Relaxed point defects in MgTe (P63/mmc)

Each is one defect in a periodic cell, named by the atoms that it adds and removes. Nearby atoms may have rearranged, and its site needn't be the most stable one. Unless it was free, the lattice is the bulk crystal's, which may come from another functional.

One interstitial H atom (HMg24Te24, charge +1), loosely relaxed in r2SCAN+rVV10:
49
Lattice="8.3814 0 -6.8394 -4.1907 7.2585 -6.8394 4.1907 7.2585 6.8394" pbc="T T T"
Mg 4.205 7.098 -10.116
Te 2.094 8.483 -8.575
Te 6.244 8.465 -8.566
Te 4.14 4.792 -8.516
Mg 6.195 3.697 -6.88
Mg 0.003 7.276 -6.847
Mg 4.156 7.28 -6.803
Mg 8.364 7.263 -6.843
Mg 6.282 10.882 -6.832
H 7.713 1.028 -5.121
Te 4.181 2.444 -5.118
Te 8.313 2.655 -5.132
Te -2.134 6.101 -5.13
Te 2.081 6.069 -5.13
Te 6.269 6.087 -5.128
Te -0.013 9.696 -5.142
Te 4.197 9.712 -5.129
Te 8.379 9.686 -5.127
Te 6.31 13.341 -5.124
Mg 4.172 0.02 -3.414
Mg 2.064 3.646 -3.441
Mg 6.19 3.709 -3.364
Mg -0.002 7.27 -3.424
Mg 4.165 7.297 -3.418
Mg 8.368 7.27 -3.405
Mg 2.115 10.892 -3.435
Mg 6.272 10.863 -3.401
Mg 10.463 10.888 -3.426
Mg -2.031 10.894 -3.345
Te 2.056 1.212 -1.702
Te -0.035 4.843 -1.72
Te 8.37 4.848 -1.699
Te 4.167 4.873 -1.715
Te 2.066 8.47 -1.706
Te 6.26 8.469 -1.704
Te 10.478 8.466 -1.688
Te 0.006 12.048 -1.734
Te 4.169 12.109 -1.708
Mg 2.179 3.644 -0.097
Mg 0.018 14.366 -0.14
Mg 6.287 3.651 0.007
Mg 4.172 7.272 -0.001
Mg 8.362 7.282 -0.002
Mg 2.095 10.883 0.005
Mg 6.235 10.882 0.018
Te 2.051 6.005 1.709
Te 6.282 6.073 1.712
Te 4.168 9.684 1.712
Mg 4.165 7.251 3.383

One interstitial H atom (HMg24Te24, charge -1), loosely relaxed in r2SCAN+rVV10:
49
Lattice="8.3814 0 -6.8394 -4.1907 7.2585 -6.8394 4.1907 7.2585 6.8394" pbc="T T T"
Mg 0.023 7.271 -10.256
Mg 4.236 7.305 -10.267
Te 2.104 8.486 -8.564
Te 6.297 8.454 -8.569
Te 4.135 4.848 -8.547
Mg 6.282 3.66 -6.895
Mg 4.229 7.285 -6.858
Mg 8.378 0.043 -6.829
Mg 0.024 7.251 -6.848
Mg 6.301 10.873 -6.844
Te 8.417 2.517 -5.162
Te -2.134 6.096 -5.229
Te 2.127 6.08 -5.164
Te 6.398 6.058 -5.206
Te 8.353 9.601 -5.179
Te 4.192 2.451 -5.109
Te 0.018 9.709 -5.146
Te 4.195 9.69 -5.116
Te 6.315 13.322 -5.109
Mg 10.262 10.835 -3.565
Mg 2.059 3.657 -3.436
Mg 6.312 3.673 -3.447
Mg -0.052 7.227 -3.439
Mg 4.199 7.279 -3.413
Mg 8.407 7.284 -3.386
Mg -2.067 10.89 -3.379
Mg 2.069 10.894 -3.413
Mg 6.308 10.877 -3.43
Te -0.301 4.686 -2.119
Te 4.225 4.863 -1.767
Te 2.13 1.277 -1.674
Te 8.381 4.834 -1.668
Te 2.064 8.385 -1.71
Te 6.279 8.447 -1.72
Te 4.175 12.087 -1.727
Te 10.433 8.504 -1.609
Te 0.032 12.078 -1.647
H 1.541 5.325 -0.348
Mg 2.11 3.738 0.019
Mg 6.29 3.655 -0.01
Mg 0.363 6.683 -0.046
Mg 8.386 7.261 0.03
Mg 2.076 10.849 -0.016
Mg 6.276 10.889 -0.012
Mg 4.159 7.209 0.053
Te 4.204 9.662 1.62
Te 6.318 6.069 1.74
Te 2.316 6.187 2.121
Mg 4.298 7.398 3.554
